Relaxed structures from a DFT study of the 180° domain wall on (11-20) in wurtzite Al0.167Sc0.417Ga0.417N

They can include metastable forms and reference structures, such as a clean host or a free molecule. Learned potentials proposed many of the starting structures, and made any amorphous part.

The alloy with the wall at one place (Al20Ga50N120Sc50), relaxed in r2SCAN+rVV10:
240
Lattice="10.2274 0 0 0 11.5295 0 -0.0676 2.8737 25.0617" pbc="T T T"
N 0.406 10.797 0.74
N 2.709 3.165 0.843
Sc 10.148 3.205 0.759
N 7.967 3.255 0.753
N 0.358 5.163 0.826
Sc 4.972 9.062 0.831
Al 9.951 9.064 0.787
Sc 4.91 3.172 0.851
Ga 2.333 5.114 0.939
N 5.436 5.113 0.913
Ga 7.427 5.142 0.892
N 7.981 9.026 0.912
N 2.87 9.051 0.866
Al 2.317 10.872 0.886
Ga 7.401 10.893 0.937
N 5.415 11.043 1.023
N 0.31 8.131 2.308
Ga 2.258 8.058 2.449
N 2.857 0.321 2.485
Ga 2.248 2.246 2.541
Sc 7.521 2.242 2.515
N 7.92 6.108 2.536
Sc 10.043 6.119 2.5
N 5.476 8.018 2.48
Ga 7.403 8.015 2.499
Sc 10.084 11.802 2.468
Al 4.811 0.374 2.574
N 5.445 2.139 2.551
N 0.254 2.29 2.584
N 2.73 6.091 2.605
Sc 4.857 6.1 2.593
N 8.021 11.733 2.572
N 2.804 3.247 4.139
N 2.852 8.949 4.12
Sc 9.915 8.985 4.1
Sc 4.892 3.173 4.245
Ga 9.935 3.261 4.183
N 7.955 3.35 4.238
N 0.394 5.05 4.178
Al 2.255 5.091 4.193
Ga 7.383 5.226 4.233
Sc 4.965 9.007 4.182
N 7.769 8.953 4.214
N 0.433 10.857 4.162
Ga 2.36 10.872 4.157
Ga 7.325 10.891 4.204
N 5.355 11.089 4.222
N 5.439 5.152 4.331
N 0.289 2.314 5.767
Ga 2.258 2.258 5.757
N 2.786 6.05 5.812
N 7.973 6.212 5.824
N 5.448 7.872 5.849
N 0.351 8.032 5.774
Ga 2.293 8.002 5.759
Al 7.341 7.997 5.826
Sc 10.06 11.835 5.83
N 2.871 11.864 5.803
Sc 7.449 2.185 5.918
Ga 4.782 6.051 5.906
Sc 10.047 6.073 5.857
N 7.988 11.708 5.857
Al 4.809 11.893 5.864
N 5.369 2.154 5.976
N 2.781 3.209 7.392
N 2.767 8.945 7.418
N 7.837 9.019 7.391
Ga 2.29 10.868 7.44
N 5.476 10.988 7.395
Ga 4.78 3.172 7.504
N 5.33 5.044 7.5
Ga 2.268 5.095 7.511
Sc 7.419 5.065 7.53
Sc 4.895 8.953 7.488
Sc 9.98 8.974 7.498
Al 7.363 10.882 7.452
Sc 10.08 3.139 7.613
N 0.301 5.16 7.641
N 0.348 10.928 7.599
N 7.995 3.074 7.689
N 2.956 11.716 9.026
Ga 4.882 11.836 9.043
N 5.383 7.805 9.133
N 7.901 11.833 9.116
Sc 2.454 2.179 9.202
N 5.357 2.235 9.164
Al 7.326 2.19 9.209
N 2.862 5.857 9.22
Ga 4.816 5.936 9.161
Sc 2.264 7.87 9.188
Sc 7.492 7.932 9.181
Ga 9.89 11.788 9.185
N 0.404 2.043 9.285
N 7.981 5.93 9.318
Ga 9.918 6.017 9.256
N 0.124 7.931 9.282
N 5.47 5.018 10.745
N 5.401 10.904 10.665
Ga 4.794 3.209 10.811
N 7.908 3.158 10.771
Al 7.356 5.02 10.831
N 0.391 5.087 10.773
Al 2.262 5.054 10.848
Sc 4.911 8.889 10.815
N 0.217 10.801 10.768
Sc 2.308 10.823 10.784
Ga 7.354 10.878 10.78
Sc 10.017 3.128 10.914
N 2.84 8.815 10.925
N 7.894 8.987 10.941
Ga 9.885 8.955 10.895
N 2.818 3.255 10.996
N 5.427 2.347 12.393
Ga 7.355 2.265 12.404
N 7.877 6.069 12.41
N 2.699 5.995 12.47
Sc 4.847 6.017 12.502
Sc 10.008 6.06 12.474
N 5.529 7.931 12.482
Al 7.385 7.963 12.457
N 0.269 8.09 12.548
N 7.77 11.85 12.491
Sc 9.915 11.792 12.527
N 2.848 11.933 12.46
Sc 4.96 11.896 12.451
Ga 2.275 2.267 12.636
Ga 2.243 7.929 12.564
N 0.308 2.229 12.732
N 7.895 3.201 14.018
N 7.798 8.968 14.014
N 0.214 4.925 14.127
Ga 2.211 5.005 14.128
Ga 7.442 5.092 14.069
N 2.969 8.795 14.135
Ga 9.862 8.986 14.145
Ga 7.335 10.856 14.147
Sc 4.998 3.195 14.219
Al 9.845 3.177 14.194
Sc 5.062 8.887 14.215
N 0.293 10.764 14.179
Sc 2.423 10.827 14.179
N 2.892 3.176 14.264
N 5.467 5.16 14.264
N 5.305 10.971 14.315
N 2.294 6.071 15.753
Ga 2.981 7.836 15.807
N 9.933 8.073 15.849
Al 2.978 2.186 15.904
Sc 7.787 2.239 15.9
N 9.868 2.356 15.899
N 7.692 5.911 15.857
Sc 0.146 6.039 15.871
Sc 7.841 7.993 15.888
N 7.615 11.647 15.949
Sc 0.156 11.874 15.92
N 2.285 11.993 15.889
Ga 5.616 5.945 16.009
N 5.116 7.802 15.991
Ga 5.514 11.828 16.049
N 5.015 2.185 16.089
N 2.344 3.073 17.408
N 2.37 8.833 17.36
Ga 0.392 3.121 17.513
Sc 2.851 5.065 17.469
Ga 0.371 8.88 17.467
N 7.366 3.275 17.645
N 4.954 5.009 17.583
Ga 8.101 5.049 17.579
Al 8.097 10.762 17.607
Sc 2.767 10.869 17.551
N 4.837 10.939 17.603
Al 5.491 3.178 17.657
N 10.063 4.973 17.661
Sc 5.438 8.942 17.674
N 7.51 8.984 17.689
N 10.038 10.772 17.71
N 7.486 6.145 19.067
Al 8.096 7.933 19.139
N 10.028 7.859 19.074
N 7.415 11.737 19.064
N 4.97 2.216 19.22
Ga 0.347 5.965 19.241
N 2.292 5.973 19.244
Ga 5.536 6.021 19.18
Sc 2.794 7.943 19.211
Ga 5.461 11.828 19.211
Sc 2.826 13.674 19.22
Sc 8.045 13.687 19.237
N 10.16 13.684 19.197
N 4.872 7.858 19.334
Ga 0.385 11.76 19.331
N 2.339 11.671 19.428
N 5.115 5.014 20.835
N 7.568 8.782 20.773
Sc 0.222 8.931 20.843
N 2.269 3.141 20.909
Ga 5.535 3.067 20.892
Ga 0.329 3.155 20.876
Sc 2.967 5.04 20.933
Sc 7.878 5.032 20.865
N 10 5.044 20.87
Ga 5.543 8.853 20.855
N 2.308 9.017 20.919
N 4.968 10.825 20.907
Sc 7.846 10.861 20.894
N 9.903 10.953 20.943
Al 2.963 10.781 20.962
N 7.493 2.991 21.055
N 4.86 13.631 22.427
Ga 0.353 5.942 22.52
Ga 5.486 6.009 22.523
N 5.013 7.906 22.463
N 2.29 11.631 22.543
Ga 0.334 11.831 22.544
Al 5.475 11.859 22.506
N 10.013 13.723 22.531
N 10.067 7.843 22.574
Sc 2.875 7.931 22.582
Sc 7.959 7.893 22.633
Sc 2.805 13.655 22.586
N 2.287 5.944 22.682
N 7.41 5.918 22.658
N 7.363 11.926 22.67
Al 8.063 13.699 22.656
N 4.881 11.013 24.04
Ga 0.391 3.132 24.144
N 10.01 4.937 24.071
N 4.744 5.141 24.061
N 7.503 3.115 24.229
Sc 5.366 3.195 24.166
Ga 8.044 4.98 24.193
Al 2.843 5.061 24.228
Sc 5.349 9.024 24.202
Sc 0.348 9.081 24.184
Ga 2.916 10.905 24.223
Ga 7.963 10.948 24.228
N 9.945 11.053 24.195
N 2.45 3.224 24.348
N 2.545 8.999 24.343
N 7.506 9.069 24.298
